Relaxed crystal structures

Cr2RuB12 (Pnnm), relaxed in r2SCAN:
{"group": "Pnnm", "cell": {"a": 4.741, "b": 5.466, "c": 8.834}, "sites": [["Ru", "2a", 0, 0, 0], ["Cr", "4e", 0, 0, 0.3366], ["B", "4g", 0.168, 0.6286, 0], ["B", "4g", 0.2368, 0.3238, 0], ["B", "8h", 0.1629, 0.6341, 0.33], ["B", "8h", 0.2228, 0.3172, 0.33]]}

W2RuB12 (Immm), relaxed in SCAN:
{"group": "Immm", "cell": {"a": 4.937, "b": 5.654, "c": 9.048}, "sites": [["W", "4i", 0, 0, 0.3423], ["Ru", "2a", 0, 0, 0], ["B", "8n", 0.1923, 0.3434, 0], ["B", "16o", 0.1964, 0.3457, 0.3317]]}

WMoRu2 (Pmm2), relaxed in SCAN:
{"group": "Pmm2", "cell": {"a": 2.812, "b": 4.371, "c": 4.709}, "sites": [["Ru", "1a", 0, 0, 0], ["Ru", "1b", 0, 0.5, 0.3739], ["Mo", "1c", 0.5, 0, 0.5014], ["W", "1d", 0.5, 0.5, 0.8749]]}

Re5RuB12 (P-62m), relaxed in r2SCAN:
{"group": "P-62m", "cell": {"a": 5.028, "c": 7.426}, "sites": [["Ru", "1a", 0, 0, 0], ["Re", "2c", "1/3", "2/3", 0], ["Re", "3g", 0.3316, 0, 0.5], ["B", "6i", 0.3349, 0, 0.2014], ["B", "2e", 0, 0, 0.2985], ["B", "4h", "1/3", "2/3", 0.2992]]}

Re14RuOs (P-6m2), relaxed in r2SCAN:
{"group": "P-6m2", "cell": {"a": 5.513, "c": 8.856}, "sites": [["Ru", "1a", 0, 0, 0], ["Os", "1b", 0, 0, 0.5], ["Re", "3j", 0.4981, 0.5019, 0], ["Re", "3k", 0.4993, 0.5007, 0.5], ["Re", "2i", "2/3", "1/3", 0.2496], ["Re", "6n", 0.1664, 0.8336, 0.2498]]}

WRe14Ru (P-6m2), relaxed in r2SCAN:
{"group": "P-6m2", "cell": {"a": 5.511, "c": 8.95}, "sites": [["Ru", "1a", 0, 0, 0], ["W", "1b", 0, 0, 0.5], ["Re", "3j", 0.498, 0.502, 0], ["Re", "3k", 0.5001, 0.4999, 0.5], ["Re", "2i", "2/3", "1/3", 0.2572], ["Re", "6n", 0.1671, 0.8329, 0.2437]]}

Re14RuOs (P3m1), relaxed in r2SCAN:
{"group": "P3m1", "cell": {"a": 5.513, "c": 8.857}, "sites": [["Ru", "1a", 0, 0, 0], ["Re", "1a", 0, 0, 0.5017], ["Re", "3d", 0.4979, 0.5021, 0.0018], ["Re", "3d", 0.5005, 0.4995, 0.4988], ["Os", "1c", "2/3", "1/3", 0.2524], ["Re", "1c", "2/3", "1/3", 0.7509], ["Re", "3d", 0.1677, 0.8323, 0.2505], ["Re", "3d", 0.1662, 0.8338, 0.754]]}

Re14RuOs (Amm2), relaxed in r2SCAN:
{"group": "Amm2", "cell": {"a": 8.859, "b": 5.518, "c": 9.538}, "sites": [["Ru", "2a", 0, 0, 0], ["Re", "2a", 0, 0, 0.4978], ["Re", "4d", 0, 0.2467, 0.2509], ["Re", "2b", 0.5, 0, -0.0012], ["Os", "2b", 0.5, 0, 0.5], ["Re", "4e", 0.5, 0.2521, 0.2503], ["Re", "4c", 0.2468, 0, 0.1669], ["Re", "4c", 0.2527, 0, 0.667], ["Re", "8f", 0.2499, 0.2503, 0.4172]]}
